Relaxed structures: P21/m ZrS3(001) on F-43m ScNiSb(110)

4 cells of ZrS3(001) on 3 of ScNiSb(110), with [010] along [1-1-2]; the film is strained by +2.1% and +2.1% in the plane and −1.1% along its normal. The learned potential PET-MAD placed the film on the substrate, for up to three pairs of terminations. DFT then relaxed up to 6 Å on each side of the interface, with the rest of the substrate held and the rest of the film rigid, and the same atoms of each slab alone.

The interface (33 Ni, 72 S, 33 Sb, 33 Sc and 24 Zr atoms), relaxed in r2SCAN+rVV10:
195
Lattice="4.2891 6.0657 0 -8.5783 6.0657 0 0 0 61.44" pbc="T T F"
Sb 0 3.015 6.871
Sb -4.289 9.081 6.871
Sb 0 9.081 6.871
Sc -4.288 6.031 7.074
Sc 0.001 6.031 7.074
Sc -4.288 12.096 7.074
Ni -2.145 4.454 7.173
Ni 2.144 4.454 7.173
Ni -2.145 10.52 7.173
Sc -2.142 3.027 9.124
Sc -6.431 9.093 9.124
Sc -2.142 9.093 9.124
Ni 0 1.508 9.168
Sb -6.434 6.076 9.153
Sb -2.145 6.076 9.153
Sb 2.144 6.076 9.153
Ni -4.289 7.574 9.168
Ni 0 7.574 9.168
Sc 0.002 0.001 11.288
Sb -4.29 3.034 11.286
Sb -0.001 3.034 11.286
Ni -2.145 4.547 11.289
Ni 2.144 4.547 11.289
Sc -4.287 6.067 11.288
Sc 0.002 6.067 11.288
Sb -4.29 9.1 11.286
Ni -2.145 10.612 11.289
Ni 0 1.516 13.414
Sc -2.145 3.033 13.414
Sc 2.145 3.033 13.414
Sb -6.434 6.066 13.414
Sb -2.145 6.066 13.414
Sb 2.145 6.066 13.414
Ni -4.289 7.582 13.414
Ni 0 7.582 13.414
Sc -2.145 9.099 13.414
Sc 0 0 15.559
Sb -4.289 3.033 15.559
Sb 0 3.033 15.559
Ni -6.434 4.549 15.559
Ni -2.145 4.549 15.559
Ni 2.145 4.549 15.559
Sc -4.289 6.066 15.559
Sc 0 6.066 15.559
Sb -4.289 9.099 15.559
Ni 0 1.516 17.703
Sc -2.145 3.033 17.703
Sc 2.145 3.033 17.703
Sb -6.434 6.066 17.703
Sb -2.145 6.066 17.703
Sb 2.145 6.066 17.703
Ni -4.289 7.582 17.703
Ni 0 7.582 17.703
Sc -2.145 9.099 17.703
Sc 0 0 19.848
Sb -4.289 3.033 19.848
Sb 0 3.033 19.848
Ni -6.434 4.549 19.848
Ni -2.145 4.549 19.848
Ni 2.145 4.549 19.848
Sc -4.289 6.066 19.848
Sc 0 6.066 19.848
Sb -4.289 9.099 19.848
Ni 0 1.516 21.993
Sc -2.145 3.033 21.993
Sc 2.145 3.033 21.993
Sb -6.434 6.066 21.993
Sb -2.145 6.066 21.993
Sb 2.145 6.066 21.993
Ni -4.289 7.582 21.993
Ni 0 7.582 21.993
Sc -2.145 9.099 21.993
Sb -0.017 3.013 24.113
Ni 2.135 4.54 24.107
Ni -2.148 4.552 24.133
Sc -0.011 6.051 24.134
Sb -4.293 9.08 24.121
Sb 0.003 9.091 24.119
Ni -2.145 10.61 24.144
Sc -4.284 12.103 24.134
Sc -4.302 6.046 24.152
Ni -0.036 1.462 26.246
Sc 2.101 2.98 26.218
Sb 2.134 6.045 26.241
Ni 0.011 7.574 26.244
Sc -2.141 3.037 26.271
Sb -2.144 6.079 26.305
Ni -4.302 7.537 26.263
Sc -2.128 9.088 26.263
Sb -6.474 6.05 26.358
Sb -4.319 9.232 28.193
Sb -0.022 3.045 28.297
Sb -4.253 3.14 28.309
Ni 2.107 4.5 28.329
Ni -2.125 4.639 28.47
Sc -4.303 6.162 28.511
Sc 0.003 6.16 28.504
Ni -2.123 10.589 28.491
Sc 4.142 6.166 28.658
S 1.961 6.041 29.966
S -1.61 5.344 30.518
S -6.413 4.547 30.752
S -4.295 7.336 31.031
S -6.019 8.533 31.136
S -3.925 11.617 31.207
S 0.625 8.485 31.281
S -0.129 3.989 31.375
Zr 0.283 6.341 32.445
Zr -6.226 6.437 32.646
Zr -4.062 9.404 32.634
Zr -2.099 3.407 32.806
S -1.95 7.926 33.441
S 0.168 1.856 33.505
S -4.128 4.941 33.49
S 2.353 4.894 33.466
S -0.885 5.006 34.469
S 1.233 7.814 34.48
S -5.16 7.962 34.478
S -3.013 10.952 34.451
Zr 1.252 3.388 35.336
Zr -3.037 6.421 35.336
Zr 3.397 6.421 35.336
Zr -0.892 9.454 35.336
S -0.658 2.473 36.885
S -3.265 4.306 36.879
S -4.947 5.506 36.885
S 1.487 5.506 36.885
S -7.554 7.339 36.879
S -1.12 7.339 36.879
S -2.802 8.539 36.885
S -5.409 10.372 36.879
S 1.58 3.161 39.921
S -1.029 4.992 39.899
S -2.709 6.194 39.921
S 3.724 6.194 39.921
S -5.318 8.025 39.899
S 1.116 8.025 39.899
S -0.565 9.227 39.921
S -3.174 11.057 39.899
Zr -2.936 4.071 41.458
Zr -7.226 7.104 41.458
Zr -0.792 7.104 41.458
Zr -5.081 10.137 41.458
S -0.791 2.558 42.335
S -5.08 5.591 42.335
S 1.353 5.591 42.335
S -2.936 8.623 42.335
S -1.864 5.589 43.303
S -6.153 8.621 43.303
S 0.281 8.621 43.303
S -4.008 11.654 43.303
Zr 0.28 4.075 44.182
Zr -4.009 7.108 44.182
Zr 2.425 7.108 44.182
Zr -1.864 10.141 44.182
S 0.052 1.96 45.725
S -1.63 3.161 45.732
S -4.237 4.993 45.725
S 2.197 4.993 45.725
S -5.919 6.193 45.732
S 0.515 6.193 45.732
S -2.092 8.026 45.725
S -3.775 9.226 45.732
S -2.001 5.679 48.746
S -6.29 8.712 48.746
S 0.143 8.712 48.746
S -4.146 11.745 48.746
S 0.608 3.849 48.767
S -3.682 6.881 48.767
S 2.752 6.881 48.767
S -1.537 9.914 48.767
Zr 0.381 1.726 50.305
Zr -3.908 4.758 50.305
Zr 2.525 4.758 50.305
Zr -1.764 7.791 50.305
S -1.763 3.24 51.194
S -6.052 6.273 51.194
S 0.381 6.273 51.194
S -3.908 9.306 51.194
S 1.452 3.242 52.141
S -2.837 6.275 52.141
S 3.597 6.275 52.141
S -0.692 9.308 52.141
Zr -0.694 4.761 53.035
Zr -4.983 7.794 53.035
Zr 1.45 7.794 53.035
Zr -2.839 10.827 53.035
S -0.927 2.649 54.589
S -2.611 3.843 54.581
S -5.216 5.681 54.589
S 1.217 5.681 54.589
S -6.9 6.876 54.581
S -0.466 6.876 54.581
S -3.072 8.714 54.589
S -4.755 9.908 54.581

The strained slab of P21/m ZrS3(001) alone (72 S and 24 Zr atoms), relaxed in r2SCAN+rVV10:
96
Lattice="4.2891 6.0657 0 -8.5783 6.0657 0 0 0 38.4" pbc="T T F"
S -0.089 4.234 7.443
S -1.779 5.43 7.447
S -4.379 7.267 7.443
S 2.055 7.267 7.443
S -6.068 8.463 7.447
S 0.366 8.463 7.447
S -2.234 10.3 7.443
S -3.923 11.496 7.447
Zr -2.005 3.315 8.995
Zr -6.294 6.348 8.995
Zr 0.14 6.348 8.995
Zr -4.149 9.38 8.995
S 0.139 1.798 9.871
S -4.15 4.831 9.871
S 2.284 4.831 9.871
S -2.005 7.864 9.871
S -0.932 4.831 10.84
S -5.221 7.864 10.84
S 1.212 7.864 10.84
S -3.077 10.896 10.84
Zr 1.212 3.314 11.716
Zr -3.078 6.347 11.716
Zr 3.356 6.347 11.716
Zr -0.933 9.38 11.716
S -0.699 2.399 13.265
S -3.306 4.232 13.259
S -4.988 5.432 13.265
S 1.446 5.432 13.265
S -7.595 7.265 13.259
S -1.161 7.265 13.259
S -2.843 8.465 13.265
S -5.45 10.298 13.259
S 1.539 3.087 16.301
S -1.07 4.918 16.279
S -2.75 6.12 16.301
S 3.684 6.12 16.301
S -5.359 7.951 16.279
S 1.075 7.951 16.279
S -0.606 9.153 16.301
S -3.214 10.983 16.279
Zr -2.977 3.997 17.838
Zr -7.266 7.03 17.838
Zr -0.833 7.03 17.838
Zr -5.122 10.063 17.838
S -0.832 2.484 18.716
S -5.121 5.517 18.716
S 1.313 5.517 18.716
S -2.977 8.549 18.716
S -1.904 5.515 19.684
S -6.194 8.547 19.684
S 0.24 8.547 19.684
S -4.049 11.58 19.684
Zr 0.24 4.001 20.563
Zr -4.05 7.034 20.563
Zr 2.384 7.034 20.563
Zr -1.905 10.067 20.563
S 0.012 1.886 22.106
S -1.671 3.087 22.112
S -4.278 4.919 22.106
S 2.156 4.919 22.106
S -5.96 6.12 22.112
S 0.474 6.119 22.112
S -2.133 7.952 22.106
S -3.815 9.152 22.112
S 0.567 3.774 25.148
S -2.042 5.605 25.126
S -3.722 6.807 25.148
S 2.712 6.807 25.148
S -6.331 8.638 25.126
S 0.103 8.638 25.126
S -1.578 9.84 25.148
S -4.186 11.671 25.126
Zr 0.34 1.652 26.685
Zr -3.949 4.684 26.685
Zr 2.485 4.684 26.685
Zr -1.805 7.717 26.685
S -1.804 3.166 27.574
S -6.093 6.199 27.574
S 0.341 6.199 27.574
S -3.949 9.232 27.574
S 1.412 3.168 28.522
S -2.877 6.201 28.522
S 3.556 6.201 28.522
S -0.733 9.234 28.522
Zr -0.735 4.687 29.416
Zr -5.024 7.72 29.416
Zr 1.41 7.72 29.416
Zr -2.88 10.753 29.416
S -0.968 2.575 30.97
S -2.651 3.769 30.962
S -5.257 5.607 30.97
S 1.177 5.607 30.97
S -6.94 6.802 30.962
S -0.507 6.802 30.962
S -3.113 8.64 30.97
S -4.796 9.834 30.962
